Relaxed surfaces of Cu2HgGeTeSe3 (Cm)

Miller indices refer to the conventional cell with roughly a = 8.4 Å, b = 8.4 Å, c = 7.1 Å, beta = 126.0°. A slab's termination, or an adsorbate's site, needn't be the most stable one. Unless it was free, the lattice is the bulk crystal's, which may come from another functional.

A (311) slab (12 Cu, 6 Ge, 6 Hg, 18 Se and 6 Te atoms), relaxed in r2SCAN+rVV10 with the first 19 atoms held:
48
Lattice="10.795 0 0 -2.8578 10.4214 0 0 0 24.533" pbc="T T F"
Se -0.105 1.92 10.323
Se 8.428 5.045 10.537
Ge 6.216 5.994 10.563
Cu 3.914 9.213 10.854
Hg 4.554 2.279 11.339
Se 6.112 8.308 11.252
Te 7.114 1.227 11.508
Cu 2.415 5.696 11.664
Se 4.654 4.888 12.04
Se 2.393 8.013 12.253
Ge 0.181 8.961 12.28
Cu 0.737 1.76 12.57
Se 2.935 0.854 12.968
Hg 9.314 5.247 13.056
Te 1.078 4.195 13.224
Cu 7.175 8.664 13.38
Se -1.381 7.856 13.756
Se 10.01 0.559 13.97
Ge 7.799 1.508 13.996
Se 7.64 2.411 7.584
Te 5.786 5.875 7.991
Cu 5.581 3.361 8.14
Ge 8.064 0.225 8.332
Ge 1.186 2.956 8.423
Se 3.12 9.372 8.53
Hg 3.249 6.654 8.576
Se 3.606 2.304 8.828
Cu 3.967 0.039 8.928
Se 1.337 5.261 9.538
Hg 7.555 9.806 9.493
Cu -0.673 6.37 9.742
Te -0.617 8.828 9.685
Cu 8.445 2.654 9.83
Cu 5.373 4.825 14.364
Se 7.596 3.821 14.621
Hg 2.999 8.436 14.947
Te 6.072 7.159 15.146
Cu 3.876 1.175 15.242
Se 6.254 0.52 15.521
Ge 1.803 4.553 15.691
Se 3.952 3.552 15.824
Cu -0.662 7.589 16.071
Hg 0.683 1.136 16.198
Cu 9.112 4.807 16.196
Se 1.599 6.824 16.45
Se 8.059 6.751 16.864
Te -0.131 10.015 16.941
Se 0.115 3.576 17.066

A (31-3) slab (10 Cu, 5 Ge, 5 Hg, 15 Se and 5 Te atoms), relaxed in r2SCAN+rVV10 with the first 13 atoms held:
40
Lattice="7.0242 0 0 -2.499 12.8592 0 0 0 24.7632" pbc="T T F"
Ge 0.867 8.863 10.683
Se 3.49 4.625 10.867
Cu 4.544 6.742 11.22
Se -0.28 2.45 11.406
Hg 0.948 4.842 11.679
Te 3.387 0.7 12.219
Cu 4.544 2.966 12.229
Se 4.245 11.637 12.387
Ge 0.867 0.861 12.821
Se 0.991 9.483 13.005
Cu 2.045 11.6 13.357
Se 4.245 7.307 13.544
Hg -1.551 9.7 13.817
Se 2.255 5.101 7.103
Te 5.865 3.49 7.682
Se 2.256 1.659 8.276
Hg 3.049 7.11 8.283
Se 3.674 12.502 8.421
Cu 0.324 5.337 8.474
Ge 3.475 3.618 8.636
Cu 0.011 1.715 9.116
Se -0.193 10.432 9.274
Hg 1.368 12.688 9.5
Te 3.473 8.901 10.144
Cu 4.737 11.239 10.059
Se -0.301 6.742 10.213
Te 0.866 5.651 14.356
Se 4.305 3.675 14.536
Cu 2.109 7.937 14.452
Cu 2.001 3.52 14.865
Ge 5.376 5.817 15.091
Se 1.003 1.438 15.195
Hg 5.335 1.489 15.481
Se 1.868 11.997 15.716
Cu -0.428 12.326 15.903
Te -1.662 10.309 16.591
Se 1.91 8.42 16.751
Cu -0.379 8.152 16.968
Se 5.187 6.394 17.297
Ge 2.768 10.522 17.605

A (40-1) slab (12 Cu, 6 Ge, 6 Hg, 18 Se and 6 Te atoms), relaxed in r2SCAN+rVV10 with the first 18 atoms held:
48
Lattice="8.2823 0 0 -4.1412 11.9197 0 0 0 25.6133" pbc="T T F"
Te 0 10.787 10.659
Hg 4.141 3.244 11.042
Ge 0 3.263 11.151
Se 1.9 1.833 11.583
Se 6.382 1.833 11.583
Cu -1.954 6.659 11.975
Cu 1.954 6.659 11.975
Se 0 5.339 12.368
Te 4.141 5.527 12.615
Hg 4.141 9.904 12.998
Ge 0 9.923 13.107
Se -1.9 8.493 13.539
Se 1.9 8.493 13.539
Cu 2.187 1.399 13.931
Cu 6.095 1.399 13.931
Se 4.141 0.079 14.324
Te 0 0.267 14.571
Hg 0 4.644 14.954
Ge 4.141 1.63 6.845
Se 2.337 0.111 7.679
Se 5.945 0.111 7.679
Hg 0 1.195 7.747
Se 4.141 3.641 8.396
Te 0 3.917 8.603
Cu 2.281 4.967 8.744
Cu 6.001 4.967 8.744
Ge 4.141 8.673 8.69
Se -2.337 7.109 9.634
Se 2.337 7.109 9.634
Hg 0 8.223 9.62
Cu -2.228 11.887 10.032
Cu 2.228 11.887 10.032
Se 4.141 10.484 10.398
Ge 4.141 4.763 15.119
Se 2.25 3.249 15.41
Se 6.032 3.249 15.41
Cu -2.165 7.986 15.894
Cu 2.165 7.986 15.894
Se 4.141 6.716 16.432
Te 0 6.839 16.6
Ge 4.141 11.203 17
Hg 0 11.392 17.122
Se -2.228 9.856 17.411
Se 2.228 9.856 17.411
Cu 2.013 2.146 17.458
Cu 6.269 2.146 17.458
Se 0 1.299 18.29
Te 4.141 1.767 18.654
